Relaxed structures: P-43m Cu3NbS4(100) on Cmcm Gd3NbO7(010)

2 cells of Cu3NbS4(100) on 1 of Gd3NbO7(010), with [011] along [100]; the film is strained by −2.5% and −3.6% in the plane and +1.3% along its normal. The learned potential PET-MAD placed the film on the substrate, for up to three pairs of terminations. DFT then relaxed up to 6 Å on each side of the interface, with the rest of the substrate held and the rest of the film rigid, and the same atoms of each slab alone.

The interface (24 Cu, 24 Gd, 16 Nb, 56 O and 32 S atoms), relaxed in r2SCAN+rVV10:
152
Lattice="7.4295 0 0 0 7.5122 0 0 0 57.6" pbc="T T F"
O 7.335 5.635 6.882
Gd 1.547 5.61 8.142
Gd 5.756 5.65 8.21
O 3.644 5.625 8.91
O 1.539 0.115 9.141
O 5.791 0.143 9.24
O 1.534 3.604 9.16
O 5.805 3.636 9.197
O 7.403 5.635 9.789
Nb 7.361 0.064 10.336
Nb 7.415 3.691 10.324
Gd 3.456 7.41 10.414
Gd 3.731 3.886 10.458
O 7.427 1.883 11.099
O 3.72 1.876 11.509
O 1.428 4.003 11.73
O 1.549 7.329 11.699
O 5.974 3.968 11.752
O 3.734 5.658 11.767
O 6.204 7.237 11.846
Gd 1.722 1.889 12.804
Gd 5.713 1.872 12.803
Gd 5.481 5.612 13.187
Gd 1.943 5.657 13.158
O 0 1.878 14.178
O 0 5.634 14.246
O 2.255 0.239 14.307
O 5.174 0.239 14.307
O 2.255 3.517 14.307
O 5.174 3.517 14.307
O 3.715 5.634 14.914
Gd 0 0 15.611
Nb 3.715 0 15.611
Gd 0 3.756 15.611
Nb 3.715 3.756 15.611
O 3.715 1.878 16.309
O 2.255 3.995 16.916
O 5.174 3.995 16.916
O 2.255 7.274 16.916
O 5.174 7.274 16.916
O 0 1.878 16.977
O 0 5.634 17.045
Gd 1.99 1.878 18.056
Gd 5.439 1.878 18.056
Gd 1.725 5.634 18.439
Gd 5.705 5.634 18.439
O 3.715 1.878 19.45
O 3.715 5.634 19.517
O 1.46 0.239 19.578
O 5.97 0.239 19.578
O 1.46 3.517 19.578
O 5.97 3.517 19.578
O 0 5.634 20.185
Nb 0 0 20.883
Gd 3.715 0 20.883
Nb 0 3.756 20.883
Gd 3.715 3.756 20.883
O 0 1.878 21.581
O 3.715 1.878 22.249
O 1.46 3.995 22.187
O 5.97 3.995 22.187
O 1.46 7.274 22.187
O 5.97 7.274 22.187
O 3.715 5.634 22.316
Gd 1.761 1.876 23.34
Gd 5.679 1.881 23.287
Gd 1.996 5.624 23.726
Gd 5.425 5.629 23.738
O 4.893 0.273 24.684
O 4.925 3.493 24.657
O 7.385 1.869 24.76
O 2.2 3.522 24.844
O 2.183 0.217 24.888
O 7.42 5.635 24.968
O 3.7 5.63 25.511
Gd 0.243 0.096 26.135
Gd 0.243 3.648 26.113
Nb 3.791 3.783 26.205
Nb 3.768 7.487 26.205
O 3.699 1.858 26.88
O 5.407 3.833 27.223
O 5.381 7.357 27.216
O 2.216 3.955 27.411
O 0.227 1.887 27.53
O 2.127 7.302 27.528
Gd 5.593 1.828 28.339
Gd 2.158 2.059 28.631
Cu 1.234 6.789 29.197
O 4.069 1.984 29.806
S 6.596 6.953 30.219
S 6.562 3.312 30.477
S 2.779 6.997 30.833
S 2.054 3.398 30.997
Nb 4.368 3.131 31.474
Cu 6.424 1.43 31.735
Cu 6.337 5.068 31.812
Nb 0.762 6.975 31.929
Cu 2.439 1.494 32.215
Cu 2.627 5.139 32.244
S 4.52 1.392 33.045
S 4.588 5.005 33.167
S 0.565 1.311 33.358
S 0.635 5.155 33.352
Cu 4.468 3.168 34.495
Cu 0.628 6.975 34.653
S 2.525 3.175 35.984
S 6.248 3.185 35.982
S 2.533 6.941 35.982
S 6.239 6.932 35.984
Cu 2.525 1.301 37.349
Cu 6.247 1.301 37.336
Cu 2.532 5.058 37.336
Cu 6.24 5.057 37.349
Nb 4.386 3.176 37.354
Nb 0.672 6.932 37.354
S 0.663 1.286 38.721
S 4.388 1.31 38.718
S 4.378 5.043 38.721
S 0.674 5.066 38.718
Cu 4.383 3.176 40.11
Cu 0.669 6.932 40.11
S 2.525 3.175 41.501
S 6.248 3.185 41.499
S 2.533 6.941 41.499
S 6.239 6.932 41.501
Cu 2.525 1.301 42.866
Cu 6.247 1.301 42.853
Nb 4.386 3.176 42.871
Cu 2.532 5.058 42.853
Cu 6.24 5.057 42.866
Nb 0.672 6.932 42.871
S 0.663 1.286 44.238
S 4.388 1.31 44.235
S 4.378 5.043 44.238
S 0.674 5.066 44.235
Cu 4.378 3.176 45.587
Cu 0.664 6.933 45.654
S 6.248 3.18 46.946
S 2.515 3.176 46.951
S 2.51 6.931 47.053
S 6.251 6.935 47.056
Cu 2.486 1.338 48.336
Cu 6.287 1.345 48.332
Nb 4.384 3.177 48.299
Cu 2.481 5.013 48.334
Cu 6.283 5.013 48.337
Nb 0.668 6.933 48.483
S 0.667 1.348 49.717
S 4.384 1.283 49.7
S 0.665 5.009 49.722
S 4.375 5.076 49.695
Cu 4.358 3.181 50.844

The strained slab of P-43m Cu3NbS4(100) alone (24 Cu, 8 Nb and 32 S atoms), relaxed in r2SCAN+rVV10:
64
Lattice="7.4295 0 0 0 7.5122 0 0 0 34.56" pbc="T T F"
Cu 0.675 6.885 6.545
S 2.463 3.129 7.668
S 6.316 3.127 7.668
S 2.557 6.886 7.687
S 6.223 6.882 7.688
Nb 4.39 3.128 8.906
Cu 2.481 1.3 9.036
Cu 6.294 1.295 9.034
Cu 2.485 4.961 9.033
Cu 6.298 4.957 9.036
Nb 0.675 6.884 9.108
S 4.388 1.278 10.332
S 4.39 4.979 10.332
S 0.672 1.251 10.446
S 0.677 5.005 10.446
Cu 4.389 3.129 11.728
Cu 0.674 6.885 11.8
S 2.528 3.124 13.153
S 6.251 3.133 13.151
S 2.536 6.889 13.151
S 6.243 6.88 13.153
Cu 2.529 1.25 14.518
Cu 6.25 1.25 14.505
Nb 4.39 3.125 14.523
Cu 2.535 5.006 14.505
Cu 6.243 5.006 14.518
Nb 0.675 6.881 14.523
S 0.666 1.235 15.89
S 4.392 1.259 15.887
S 0.677 5.015 15.887
S 4.381 4.991 15.89
Cu 4.387 3.125 17.279
Cu 0.672 6.881 17.279
S 2.528 3.124 18.67
S 6.251 3.133 18.668
S 2.536 6.889 18.668
S 6.243 6.88 18.67
Cu 2.529 1.25 20.035
Cu 6.25 1.25 20.022
Nb 4.39 3.125 20.04
Cu 2.535 5.006 20.022
Cu 6.243 5.006 20.035
Nb 0.675 6.881 20.04
S 0.666 1.235 21.407
S 4.392 1.259 21.404
S 0.677 5.015 21.404
S 4.381 4.991 21.407
Cu 4.382 3.125 22.756
Cu 0.667 6.881 22.823
S 2.519 3.124 24.12
S 6.251 3.128 24.115
S 2.514 6.88 24.222
S 6.255 6.883 24.225
Cu 2.49 1.286 25.504
Cu 6.29 1.294 25.501
Nb 4.387 3.126 25.468
Cu 2.484 4.961 25.503
Cu 6.287 4.962 25.506
Nb 0.671 6.882 25.651
S 4.387 1.232 26.869
S 0.67 1.297 26.886
S 0.668 4.958 26.892
S 4.379 5.024 26.864
Cu 4.362 3.129 28.013
